Relaxed structures from a DFT study of one Cu atom on free-standing pristine monolayer 1H-TaS2

They can include metastable forms and reference structures, such as a clean host or a free molecule. Learned potentials proposed many of the starting structures, and made any amorphous part.

A slab (CuS32Ta16), relaxed in rev-vdW-DF2:
49
Lattice="13.3021 0 0 -6.6511 11.52 0 0 0 17" pbc="T T F"
S 1.668 0.965 6.379
S 4.985 0.976 6.422
S 8.306 0.964 6.376
S 11.634 0.989 6.437
S -0.009 3.844 6.416
S 3.334 3.836 6.414
S 6.636 3.835 6.42
S 9.981 3.841 6.41
S -1.663 6.719 6.387
S 1.656 6.726 6.419
S 4.986 6.712 6.379
S 8.313 6.724 6.421
S -3.33 9.599 6.418
S 0.002 9.597 6.41
S 3.298 9.591 6.435
S 6.673 9.588 6.429
Ta 4.991 10.557 7.908
Ta 0.056 1.913 7.969
Ta 3.296 1.91 7.978
Ta 6.686 1.902 7.979
Ta 9.915 1.918 7.971
Ta -1.671 4.823 7.971
Ta 1.677 4.789 7.97
Ta 4.983 4.828 7.978
Ta 8.307 4.782 7.971
Ta 3.361 7.639 7.969
Ta 6.614 7.644 7.97
Ta -3.299 7.669 7.97
Ta -0.026 7.678 7.971
Ta -4.973 10.61 7.97
Ta -1.654 10.571 7.971
Ta 1.636 10.613 7.971
S 4.985 0.973 9.531
S 11.636 1.013 9.534
S -0.004 3.844 9.526
S 3.331 3.837 9.538
S 6.638 3.837 9.533
S 9.976 3.841 9.534
S 1.657 6.722 9.524
S 8.312 6.719 9.522
S -3.327 9.603 9.525
S -0.001 9.601 9.534
S 3.277 9.577 9.536
S 6.695 9.575 9.541
S 1.666 0.964 9.572
S 8.308 0.963 9.577
S -1.664 6.72 9.557
S 4.986 6.714 9.571
Cu 4.983 10.563 10.625

A slab (CuS32Ta16), relaxed in rev-vdW-DF2:
49
Lattice="13.3021 0 0 -6.6511 11.52 0 0 0 17" pbc="T T F"
S 4.995 0.954 6.541
S 6.655 3.835 6.516
S 8.324 6.719 6.542
S 8.304 0.956 6.553
S -0.007 3.822 6.612
S 3.315 3.85 6.566
S 9.977 3.848 6.559
S -1.667 6.73 6.58
S 1.654 6.727 6.574
S 4.972 6.724 6.562
S -3.336 9.605 6.605
S -0.009 9.599 6.586
S 3.336 9.613 6.612
S 1.66 0.968 6.665
S 11.638 0.964 6.656
S 6.645 9.599 6.673
Ta 3.406 1.936 8.129
Ta 9.92 1.944 8.126
Ta 6.641 1.95 8.113
Ta -1.686 4.801 8.144
Ta 1.676 4.803 8.143
Ta 5.037 4.775 8.111
Ta 8.275 4.793 8.112
Ta 6.67 7.593 8.13
Ta -3.358 7.666 8.146
Ta 0.003 7.674 8.141
Ta 3.333 7.667 8.144
Ta -1.67 10.601 8.146
Ta 1.655 10.588 8.145
Ta -0.003 1.927 8.204
Ta -4.961 10.552 8.197
Ta 4.975 10.564 8.204
S 5.022 0.974 9.716
S 8.28 0.976 9.701
S 6.655 3.836 9.707
S -0.006 3.868 9.721
S 3.344 3.863 9.687
S 9.948 3.86 9.692
S -1.667 6.728 9.704
S 1.655 6.725 9.709
S 4.976 6.69 9.693
S 8.321 6.684 9.713
S -3.299 9.584 9.728
S -0.008 9.599 9.699
S 3.297 9.589 9.722
S 1.784 1.035 9.785
S 11.51 1.038 9.798
S 6.65 9.457 9.778
Cu 6.648 11.518 10.484

A slab (CuS32Ta16), relaxed in rev-vdW-DF2:
49
Lattice="13.3021 0 0 -6.6511 11.52 0 0 0 17" pbc="T T F"
S 5.01 0.943 5.944
S 11.613 0.942 5.944
S 0.003 3.871 5.945
S 3.318 3.872 5.946
S -3.3 9.59 5.944
S 6.62 9.591 5.945
S 8.311 0.959 6.005
S 6.663 3.852 5.952
S 9.956 3.852 5.955
S -1.663 6.722 6.006
S 1.661 6.719 5.959
S 4.981 6.724 6.004
S 8.309 6.703 5.953
S -0.004 9.603 5.96
S 3.325 9.603 5.957
S 1.659 0.962 6.076
Ta -0.112 1.983 7.501
Ta 3.431 1.982 7.498
Ta 6.619 1.96 7.531
Ta 10.011 1.958 7.533
Ta -1.68 4.75 7.532
Ta 1.662 4.809 7.523
Ta 5.006 4.757 7.532
Ta 8.308 4.802 7.536
Ta -3.378 7.688 7.531
Ta 0.033 7.699 7.536
Ta 3.291 7.702 7.536
Ta 6.697 7.687 7.532
Ta -4.99 10.437 7.498
Ta 1.664 10.522 7.536
Ta -1.661 10.559 7.521
Ta 4.98 10.556 7.523
S 1.66 0.961 8.959
S 4.989 0.953 9.101
S 8.311 0.965 9.065
S 11.634 0.951 9.104
S 0.005 3.849 9.104
S 3.316 3.848 9.101
S 6.661 3.85 9.118
S 9.958 3.85 9.115
S -1.668 6.72 9.064
S 1.66 6.706 9.11
S 4.986 6.721 9.067
S 8.31 6.706 9.117
S -3.319 9.603 9.101
S -0.017 9.61 9.107
S 3.336 9.609 9.111
S 6.639 9.604 9.102
Cu 1.683 0.949 11.056
